Relaxed surfaces of AlGaO3 (C2/m)

Miller indices refer to the conventional cell with roughly a = 12.0 Å, b = 3.0 Å, c = 5.7 Å, beta = 103.5°. A slab's termination, or an adsorbate's site, needn't be the most stable one. Unless it was free, the lattice is the bulk crystal's, which may come from another functional.

A (100) slab with F added as an adsorbate (Al12FGa12O36, net moment 1 μB), relaxed in r2SCAN with the first 30 atoms held:
61
Lattice="2.9859 5.7019 0 -5.9718 5.7019 0 0 0 23.8632" pbc="T T F"
O 0 0.197 5.764
O 0 2.736 5.785
O -2.986 5.899 5.764
O 0 5.899 5.764
O -2.986 8.438 5.785
O 0 8.438 5.785
Ga -1.493 1.462 6.018
Ga -4.479 7.164 6.018
Ga -1.493 7.164 6.018
Al -2.986 4.322 6.608
Al 0 4.322 6.608
Al -2.986 10.024 6.608
O -4.479 4.337 7.573
O -1.493 4.337 7.573
O 1.493 4.337 7.573
O -1.493 1.44 7.931
O -4.479 7.142 7.931
O -1.493 7.142 7.931
Al 0 1.472 8.858
Al -2.986 7.174 8.858
Al 0 7.174 8.858
Ga -1.493 4.259 9.545
Ga 1.493 4.259 9.545
Ga -1.493 9.961 9.545
O -2.986 3.034 9.652
O 0 3.034 9.652
O -2.986 8.736 9.652
O -2.986 5.634 9.756
O 0 5.634 9.756
O -2.986 11.336 9.756
O -4.471 4.416 11.611
O -1.501 4.419 11.615
O 1.493 4.429 11.589
O -4.479 7.025 11.681
O -1.484 7.037 11.728
O 1.483 7.039 11.721
Ga -0.001 0.1 11.803
Ga -2.985 5.801 11.805
Ga -0.001 5.799 11.809
Al 1.493 2.884 12.478
Al -1.509 2.89 12.552
Al -1.478 8.594 12.553
O 0.014 2.913 13.418
O -3.002 8.619 13.419
O -2.986 2.922 13.523
O 0 0.015 13.756
O -2.994 5.716 13.762
O 0.007 5.709 13.764
Al -4.485 5.746 14.732
Al -1.492 5.731 14.71
Al 1.498 5.714 14.728
Ga 0.017 2.89 15.336
Ga -3.002 8.594 15.338
O -1.448 1.603 15.517
O -1.45 4.165 15.541
O -1.538 7.308 15.514
O -1.54 9.872 15.547
O 1.493 4.155 15.58
O -4.479 7.321 15.555
Ga -2.989 2.893 15.66
F -2.979 2.849 17.467

A (100) slab with F added as an adsorbate (Al12FGa12O36, net moment 1 μB), relaxed in r2SCAN with the first 30 atoms held:
61
Lattice="2.9859 5.7019 0 -5.9718 5.7019 0 0 0 23.8632" pbc="T T F"
O 0 0.197 5.764
O 0 2.736 5.785
O -2.986 5.899 5.764
O 0 5.899 5.764
O -2.986 8.438 5.785
O 0 8.438 5.785
Ga -1.493 1.462 6.018
Ga -4.479 7.164 6.018
Ga -1.493 7.164 6.018
Al -2.986 4.322 6.608
Al 0 4.322 6.608
Al -2.986 10.024 6.608
O -4.479 4.337 7.573
O -1.493 4.337 7.573
O 1.493 4.337 7.573
O -1.493 1.44 7.931
O -4.479 7.142 7.931
O -1.493 7.142 7.931
Al 0 1.472 8.858
Al -2.986 7.174 8.858
Al 0 7.174 8.858
Ga -1.493 4.259 9.545
Ga 1.493 4.259 9.545
Ga -1.493 9.961 9.545
O -2.986 3.034 9.652
O 0 3.034 9.652
O -2.986 8.736 9.652
O -2.986 5.634 9.756
O 0 5.634 9.756
O -2.986 11.336 9.756
O -4.483 4.413 11.595
O -1.491 4.417 11.584
O 1.495 4.426 11.611
O -4.481 7.016 11.67
O -1.487 7.023 11.695
O 1.491 6.991 11.75
Ga 0.018 0.08 11.837
Ga -2.986 5.793 11.821
Ga -0.017 5.782 11.832
Al -1.495 2.883 12.478
Al 1.495 2.867 12.467
Al -1.491 8.58 12.499
O -2.978 2.914 13.408
O 0.003 2.919 13.38
O -2.995 8.615 13.403
O -2.987 5.707 13.74
O -5.904 5.723 13.84
O -0.067 5.692 13.838
Al 1.495 5.728 14.734
Al -4.356 5.745 14.914
Al -1.615 5.704 14.91
Ga -2.95 2.866 15.32
Ga 0.001 2.884 15.294
Ga -3.024 8.61 15.316
O -1.491 1.583 15.548
O -4.535 7.415 15.52
O -1.431 7.376 15.506
O -1.554 9.784 15.549
O -1.434 4.05 15.556
O 1.489 4.182 15.575
F -2.987 5.74 16.214
